Relaxed structures from a DFT study of the reaction SiCl2* → SiCl* + Cl* (decomposition of an adsorbed fragment; the group's Cl moves to a surface Ge atom that is bonded to its site) bridging neighbouring atoms of two dimers in one row (Si and Si) on otherwise clean Si0.5Ge0.5(001)-2×1, strained to the lattice of Si (−2.0%)

They can include metastable forms and reference structures, such as a clean host or a free molecule. Learned potentials proposed many of the starting structures, and made any amorphous part.

A slab (Cl2Ge56H32Si57), relaxed in r2SCAN+rVV10 with the first 64 atoms held:
147
Lattice="15.3748 0 0 0 15.3748 0 0 0 25" pbc="T T F"
H 1.922 0.803 6.033
H 5.766 0.766 6
H 9.609 0.803 6.033
H 13.453 0.766 6
H 1.922 3.04 6.033
H 9.609 3.04 6.033
H 5.766 3.078 6
H 13.453 3.078 6
H 1.922 4.647 6.033
H 5.766 4.647 6.033
H 9.609 4.61 6
H 13.453 4.61 6
H 1.922 6.884 6.033
H 5.766 6.884 6.033
H 9.609 6.921 6
H 13.453 6.921 6
H 1.922 8.453 6
H 5.766 8.453 6
H 9.609 8.453 6
H 13.453 8.491 6.033
H 13.453 10.728 6.033
H 1.922 10.765 6
H 5.766 10.765 6
H 9.609 10.765 6
H 1.922 12.335 6.033
H 5.766 12.335 6.033
H 9.609 12.297 6
H 13.453 12.335 6.033
H 1.922 14.571 6.033
H 5.766 14.571 6.033
H 9.609 14.609 6
H 13.453 14.571 6.033
Si 1.922 1.922 7.018
Ge 5.766 1.922 7.018
Si 9.609 1.922 7.018
Ge 13.453 1.922 7.018
Si 1.922 5.766 7.018
Si 5.766 5.766 7.018
Ge 9.609 5.766 7.018
Ge 13.453 5.766 7.018
Ge 1.922 9.609 7.018
Ge 5.766 9.609 7.018
Ge 9.609 9.609 7.018
Si 13.453 9.609 7.018
Si 1.922 13.453 7.018
Si 5.766 13.453 7.018
Ge 9.609 13.453 7.018
Si 13.453 13.453 7.018
Si 0 1.922 8.424
Ge 3.844 1.922 8.424
Si 7.687 1.922 8.424
Ge 11.531 1.922 8.424
Ge 0 5.766 8.424
Si 3.844 5.766 8.424
Ge 7.687 5.766 8.424
Ge 11.531 5.766 8.424
Ge 0 9.609 8.424
Si 3.844 9.609 8.424
Si 7.687 9.609 8.424
Si 11.531 9.609 8.424
Ge 0 13.453 8.424
Ge 3.844 13.453 8.424
Si 7.687 13.453 8.424
Si 11.531 13.453 8.424
Si 7.664 -0.001 9.793
Si 15.321 0.032 9.806
Ge 7.68 3.816 9.843
Si 11.589 3.85 9.845
Ge 15.324 3.814 9.847
Si 3.897 3.87 9.795
Ge 3.82 7.684 9.813
Ge 7.663 7.715 9.842
Ge 11.552 7.712 9.839
Si 15.353 7.683 9.817
Ge 3.875 11.507 9.831
Si 7.702 11.525 9.773
Si 11.563 11.536 9.771
Si 15.37 11.534 9.811
Ge 11.536 15.34 9.864
Ge 3.835 15.373 9.877
Si 1.846 0.035 11.146
Ge 1.976 3.817 11.144
Si 1.87 7.719 11.145
Si 1.906 11.517 11.118
Si 9.632 11.526 11.081
Ge 9.655 3.819 11.209
Si 9.603 7.692 11.162
Si 9.546 15.336 11.167
Si 13.467 0.019 11.282
Ge 5.758 3.848 11.331
Si 13.436 3.837 11.319
Ge 5.728 7.687 11.323
Ge 13.492 7.69 11.31
Ge 5.832 11.539 11.288
Ge 13.47 11.543 11.262
Ge 5.791 15.367 11.33
Si 9.749 9.621 12.417
Si 1.922 1.9 12.527
Si 9.592 1.851 12.535
Ge 1.915 5.789 12.535
Si 1.921 9.635 12.468
Si 9.53 13.394 12.473
Ge 1.887 13.455 12.488
Ge 9.652 5.81 12.597
Si 13.438 1.92 12.687
Si 13.522 9.628 12.707
Si 13.507 13.493 12.67
Ge 5.72 1.922 12.829
Ge 13.457 5.74 12.807
Ge 5.757 5.781 12.837
Ge 5.725 9.617 12.78
Ge 5.776 13.434 12.835
Si 7.885 9.612 13.819
Ge 11.463 13.45 13.904
Ge 0.037 1.869 14.043
Ge 11.539 9.422 14
Si 0.109 9.536 13.99
Si 3.674 9.725 14.05
Ge 7.793 1.787 14.134
Si 3.684 2.013 14.093
Ge 11.474 2.065 14.073
Si 0.087 5.913 14.113
Si 3.715 13.293 14.075
Si 7.818 13.513 14.118
Si 0.028 13.581 14.064
Ge 3.75 5.653 14.22
Ge 11.452 5.823 14.212
Ge 7.765 5.887 14.254
Si 0.949 3.896 14.849
Si 2.8 7.716 14.825
Si 0.914 11.569 14.759
Ge 10.5 0.03 14.918
Ge 2.839 15.329 14.886
Ge 8.805 3.829 15.022
Ge 10.89 11.452 15.147
Si 8.744 7.857 15.233
Si 8.449 11.481 15.163
Si 0.572 7.766 15.516
Si 11.099 3.875 15.618
Si 8.218 15.296 15.647
Ge 0.456 0 15.694
Ge 3.174 11.513 15.658
Ge 3.207 3.76 15.757
Ge 11.168 7.742 15.782
Si 7.75 9.618 16.409
Cl 5.755 9.5 16.949
Cl 11.646 11.596 17.196

A slab (Cl2Ge56H34Si57), relaxed in r2SCAN+rVV10 with the first 64 atoms held:
149
Lattice="15.3748 0 0 0 15.3748 0 0 0 25" pbc="T T F"
H 1.922 0.803 6.033
H 5.766 0.766 6
H 9.609 0.803 6.033
H 13.453 0.766 6
H 1.922 3.04 6.033
H 9.609 3.04 6.033
H 5.766 3.078 6
H 13.453 3.078 6
H 1.922 4.647 6.033
H 5.766 4.647 6.033
H 9.609 4.61 6
H 13.453 4.61 6
H 1.922 6.884 6.033
H 5.766 6.884 6.033
H 9.609 6.921 6
H 13.453 6.921 6
H 1.922 8.453 6
H 5.766 8.453 6
H 9.609 8.453 6
H 13.453 8.491 6.033
H 13.453 10.728 6.033
H 1.922 10.765 6
H 5.766 10.765 6
H 9.609 10.765 6
H 1.922 12.335 6.033
H 5.766 12.335 6.033
H 9.609 12.297 6
H 13.453 12.335 6.033
H 1.922 14.571 6.033
H 5.766 14.571 6.033
H 9.609 14.609 6
H 13.453 14.571 6.033
Si 1.922 1.922 7.018
Ge 5.766 1.922 7.018
Si 9.609 1.922 7.018
Ge 13.453 1.922 7.018
Si 1.922 5.766 7.018
Si 5.766 5.766 7.018
Ge 9.609 5.766 7.018
Ge 13.453 5.766 7.018
Ge 1.922 9.609 7.018
Ge 5.766 9.609 7.018
Ge 9.609 9.609 7.018
Si 13.453 9.609 7.018
Si 1.922 13.453 7.018
Si 5.766 13.453 7.018
Ge 9.609 13.453 7.018
Si 13.453 13.453 7.018
Si 0 1.922 8.424
Ge 3.844 1.922 8.424
Si 7.687 1.922 8.424
Ge 11.531 1.922 8.424
Ge 0 5.766 8.424
Si 3.844 5.766 8.424
Ge 7.687 5.766 8.424
Ge 11.531 5.766 8.424
Ge 0 9.609 8.424
Si 3.844 9.609 8.424
Si 7.687 9.609 8.424
Si 11.531 9.609 8.424
Ge 0 13.453 8.424
Ge 3.844 13.453 8.424
Si 7.687 13.453 8.424
Si 11.531 13.453 8.424
Si 15.313 0.03 9.814
Ge 7.673 3.818 9.842
Ge 15.324 3.814 9.846
Si 3.896 3.871 9.796
Si 11.582 3.853 9.848
Ge 3.827 7.682 9.813
Ge 7.662 7.711 9.842
Ge 11.559 7.703 9.827
Si 15.358 7.682 9.82
Si 0.005 11.537 9.81
Ge 3.877 11.51 9.829
Si 7.695 11.532 9.764
Si 11.574 11.543 9.761
Si 7.664 15.373 9.8
Ge 11.524 15.338 9.874
Ge 3.837 15.37 9.882
Si 9.637 11.561 11.043
Si 1.844 0.031 11.146
Ge 1.974 3.816 11.144
Si 1.876 7.716 11.145
Si 9.618 7.689 11.14
Si 1.914 11.512 11.122
Ge 9.643 3.827 11.212
Si 9.536 15.33 11.193
Si 13.454 0.012 11.297
Ge 5.753 3.847 11.335
Si 13.435 3.829 11.316
Ge 5.729 7.69 11.329
Ge 13.488 7.694 11.307
Ge 5.829 11.543 11.284
Ge 13.479 11.556 11.254
Ge 5.794 15.353 11.343
Si 9.693 9.645 12.326
Si 1.916 1.897 12.523
Si 9.582 1.865 12.541
Ge 1.912 5.787 12.539
Si 1.931 9.629 12.472
Si 9.516 13.382 12.504
Ge 1.891 13.451 12.494
Ge 9.604 5.822 12.604
Si 13.429 1.92 12.696
Si 13.547 9.639 12.69
Si 13.49 13.484 12.697
Ge 5.711 1.916 12.826
Ge 13.482 5.74 12.798
Ge 5.753 5.778 12.843
Ge 5.747 9.627 12.772
Ge 5.801 13.421 12.86
Si 7.91 9.639 13.769
Ge 11.505 9.635 13.884
Ge 11.443 13.403 13.945
Ge 0.035 1.879 14.04
Si 0.122 9.548 13.992
Si 3.697 9.714 14.046
Ge 7.777 1.774 14.14
Si 3.675 2.002 14.088
Ge 11.458 2.055 14.078
Si 0.093 5.927 14.131
Si 3.726 13.278 14.081
Si 0.029 13.586 14.072
Ge 3.746 5.643 14.224
Ge 11.455 5.658 14.173
Si 7.833 13.424 14.185
Ge 7.743 5.901 14.283
Si 2.805 7.713 14.823
Si 0.934 11.58 14.762
Ge 10.493 0.011 14.913
Si 0.949 3.904 14.853
Ge 2.841 15.313 14.885
Ge 8.759 3.821 15.041
Ge 10.863 7.751 15.245
Si 8.438 7.985 15.327
Si 8.394 11.358 15.277
Ge 10.825 11.476 15.279
Si 0.578 7.782 15.531
Si 8.223 15.276 15.636
Ge 0.46 0.011 15.692
Si 11.064 3.82 15.687
Ge 3.192 11.497 15.662
Ge 3.205 3.748 15.76
H 11.468 11.483 16.668
Si 7.821 9.676 16.903
Cl 5.774 9.569 17.217
Cl 11.669 8.009 17.268
H 8.44 9.708 18.254

A slab (Cl2Ge56H32Si57), relaxed in r2SCAN+rVV10 with the first 64 atoms held:
147
Lattice="15.3748 0 0 0 15.3748 0 0 0 25" pbc="T T F"
H 1.922 0.803 6.033
H 5.766 0.766 6
H 9.609 0.803 6.033
H 13.453 0.766 6
H 1.922 3.04 6.033
H 9.609 3.04 6.033
H 5.766 3.078 6
H 13.453 3.078 6
H 1.922 4.647 6.033
H 5.766 4.647 6.033
H 9.609 4.61 6
H 13.453 4.61 6
H 1.922 6.884 6.033
H 5.766 6.884 6.033
H 9.609 6.921 6
H 13.453 6.921 6
H 1.922 8.453 6
H 5.766 8.453 6
H 9.609 8.453 6
H 13.453 8.491 6.033
H 13.453 10.728 6.033
H 1.922 10.765 6
H 5.766 10.765 6
H 9.609 10.765 6
H 1.922 12.335 6.033
H 5.766 12.335 6.033
H 9.609 12.297 6
H 13.453 12.335 6.033
H 1.922 14.571 6.033
H 5.766 14.571 6.033
H 9.609 14.609 6
H 13.453 14.571 6.033
Si 1.922 1.922 7.018
Ge 5.766 1.922 7.018
Si 9.609 1.922 7.018
Ge 13.453 1.922 7.018
Si 1.922 5.766 7.018
Si 5.766 5.766 7.018
Ge 9.609 5.766 7.018
Ge 13.453 5.766 7.018
Ge 1.922 9.609 7.018
Ge 5.766 9.609 7.018
Ge 9.609 9.609 7.018
Si 13.453 9.609 7.018
Si 1.922 13.453 7.018
Si 5.766 13.453 7.018
Ge 9.609 13.453 7.018
Si 13.453 13.453 7.018
Si 0 1.922 8.424
Ge 3.844 1.922 8.424
Si 7.687 1.922 8.424
Ge 11.531 1.922 8.424
Ge 0 5.766 8.424
Si 3.844 5.766 8.424
Ge 7.687 5.766 8.424
Ge 11.531 5.766 8.424
Ge 0 9.609 8.424
Si 3.844 9.609 8.424
Si 7.687 9.609 8.424
Si 11.531 9.609 8.424
Ge 0 13.453 8.424
Ge 3.844 13.453 8.424
Si 7.687 13.453 8.424
Si 11.531 13.453 8.424
Si 7.664 -0.002 9.796
Si 15.315 0.03 9.812
Ge 7.672 3.817 9.84
Ge 15.326 3.814 9.844
Si 3.892 3.869 9.792
Si 11.587 3.851 9.843
Ge 3.828 7.684 9.814
Ge 7.663 7.713 9.845
Ge 11.555 7.707 9.831
Si 15.357 7.683 9.82
Si 0.005 11.536 9.81
Ge 3.882 11.507 9.833
Si 7.696 11.53 9.77
Si 11.57 11.54 9.766
Ge 11.528 15.34 9.87
Ge 3.835 15.371 9.878
Si 1.844 0.029 11.145
Ge 1.973 3.815 11.145
Si 1.876 7.716 11.145
Si 1.914 11.512 11.121
Si 9.635 11.554 11.059
Ge 9.648 3.819 11.2
Si 9.616 7.698 11.152
Si 9.541 15.335 11.182
Si 13.457 0.015 11.293
Ge 5.748 3.84 11.325
Si 13.438 3.829 11.313
Ge 5.731 7.696 11.334
Ge 13.486 7.695 11.309
Ge 5.833 11.533 11.296
Ge 13.479 11.556 11.255
Ge 5.79 15.356 11.333
Si 9.686 9.647 12.365
Si 1.917 1.896 12.522
Si 9.585 1.863 12.536
Ge 1.911 5.787 12.539
Si 1.93 9.628 12.47
Si 9.515 13.391 12.497
Ge 1.891 13.45 12.494
Ge 9.618 5.811 12.586
Si 13.431 1.922 12.694
Si 13.545 9.64 12.695
Si 13.497 13.488 12.69
Ge 5.71 1.915 12.822
Ge 13.483 5.739 12.795
Ge 5.738 5.77 12.826
Ge 5.752 9.622 12.802
Ge 5.79 13.427 12.848
Si 7.908 9.625 13.839
Ge 11.515 9.633 13.914
Ge 11.454 13.411 13.938
Ge 0.037 1.88 14.039
Si 0.122 9.549 13.993
Si 3.689 9.713 14.049
Ge 7.777 1.768 14.131
Si 3.676 2.001 14.087
Ge 11.46 2.059 14.075
Si 0.092 5.927 14.131
Si 3.724 13.279 14.081
Si 0.03 13.59 14.072
Ge 3.744 5.642 14.225
Ge 11.459 5.651 14.167
Ge 7.74 5.87 14.23
Si 7.822 13.455 14.153
Si 2.801 7.711 14.828
Si 0.932 11.583 14.762
Ge 10.495 0.016 14.9
Si 0.95 3.905 14.852
Ge 2.841 15.314 14.887
Ge 8.757 3.812 15.032
Ge 10.864 7.732 15.252
Si 8.437 7.897 15.329
Si 8.367 11.423 15.268
Ge 10.81 11.497 15.29
Si 0.572 7.782 15.532
Si 8.22 15.279 15.633
Ge 0.46 0.013 15.693
Si 11.063 3.82 15.686
Ge 3.19 11.498 15.662
Ge 3.207 3.747 15.759
Si 7.817 9.661 16.856
Cl 5.753 9.537 17.16
Cl 11.679 7.969 17.27
